Relaxed crystal structures

Mg6O5(O2) (P-3m1), relaxed in r2SCAN:
{"group": "P-3m1", "cell": {"a": 3.008, "c": 15.615}, "sites": [["O", "2c", 0, 0, 0.0466], ["Mg", "2d", "1/3", "2/3", 0.1118], ["O", "2d", "2/3", "1/3", 0.1903], ["Mg", "2c", 0, 0, 0.2677], ["O", "2d", "1/3", "2/3", 0.3452], ["Mg", "2d", "2/3", "1/3", 0.4226], ["O", "1b", 0, 0, 0.5]]}

Mg6O5(O2) (P4/mmm), relaxed in r2SCAN:
{"group": "P4/mmm", "cell": {"a": 2.925, "c": 14.596}, "sites": [["Mg", "1c", 0.5, 0.5, 0], ["O", "2g", 0, 0, 0.0525], ["Mg", "2g", 0, 0, 0.21], ["O", "2h", 0.5, 0.5, 0.2077], ["O", "2g", 0, 0, 0.3546], ["Mg", "2h", 0.5, 0.5, 0.3543], ["Mg", "1b", 0, 0, 0.5], ["O", "1d", 0.5, 0.5, 0.5]]}

Mg12O11(O2) (Cmme), relaxed in r2SCAN:
{"group": "Cmme", "cell": {"a": 5.934, "b": 53.071, "c": 2.986}, "sites": [["Mg", "4a", 0.25, 0, 0], ["O", "8m", 0, 0.0128, 0.6165], ["Mg", "8m", 0, 0.0524, 0.4936], ["O", "8j", 0.25, 0.0517, 0], ["Mg", "8j", 0.25, 0.0916, 0], ["O", "8m", 0, 0.0917, 0.4995], ["Mg", "8m", 0, 0.1313, 0.4999], ["O", "8j", 0.25, 0.1312, 0], ["Mg", "8j", 0.25, 0.1708, 0], ["O", "8m", 0, 0.1708, 0.5], ["Mg", "8m", 0, 0.2104, 0.5], ["O", "8j", 0.25, 0.2104, 0], ["Mg", "4e", 0.25, 0.25, 0], ["O", "4g", 0, 0.25, 0.5]]}

MgO (P3m1), relaxed in r2SCAN:
{"group": "P3m1", "cell": {"a": 2.993, "c": 27.095}, "sites": [["O", "1b", "1/3", "2/3", 0], ["O", "1a", 0, 0, 0.0867], ["O", "1c", "2/3", "1/3", 0.1762], ["O", "1b", "1/3", "2/3", 0.2657], ["O", "1a", 0, 0, 0.3551], ["O", "1c", "2/3", "1/3", 0.4446], ["O", "1b", "1/3", "2/3", 0.5341], ["O", "1a", 0, 0, 0.6236], ["O", "1c", "2/3", "1/3", 0.7131], ["O", "1b", "1/3", "2/3", 0.8026], ["O", "1a", 0, 0, 0.8921], ["Mg", "1c", "2/3", "1/3", 0.0392], ["Mg", "1b", "1/3", "2/3", 0.1288], ["Mg", "1a", 0, 0, 0.2183], ["Mg", "1c", "2/3", "1/3", 0.3077], ["Mg", "1b", "1/3", "2/3", 0.3972], ["Mg", "1a", 0, 0, 0.4867], ["Mg", "1c", "2/3", "1/3", 0.5762], ["Mg", "1b", "1/3", "2/3", 0.6657], ["Mg", "1a", 0, 0, 0.7552], ["Mg", "1c", "2/3", "1/3", 0.8447], ["Mg", "1b", "1/3", "2/3", 0.9338]]}

Bi2Mg4O9 (P-3c1), relaxed in r2SCAN:
{"group": "P-3c1", "cell": {"a": 5.287, "c": 14.229}, "sites": [["Bi", "4c", 0, 0, 0.3595], ["Mg", "4d", "1/3", "2/3", 0.0166], ["Mg", "4d", "1/3", "2/3", 0.3124], ["O", "6f", 0.2966, 0, 0.25], ["O", "12g", 0.3704, 0.3406, 0.0836]]}

Bi2O3 (Pccn), relaxed in r2SCAN:
{"group": "Pccn", "cell": {"a": 5.119, "b": 12.688, "c": 5.602}, "sites": [["Bi", "8e", 0.0418, 0.1261, 0.1823], ["O", "4c", 0.25, 0.25, -0.0098], ["O", "8e", 0.1259, 0.0574, 0.8345]]}

Bi2O3 (P-421c), relaxed in r2SCAN:
{"group": "P-42_1c", "cell": {"a": 7.851, "c": 5.636}, "sites": [["Bi", "8e", 0.027, 0.2586, 0.243], ["O", "8e", 0.2889, 0.3206, 0.0467], ["O", "4d", 0, 0.5, 0.4018]]}
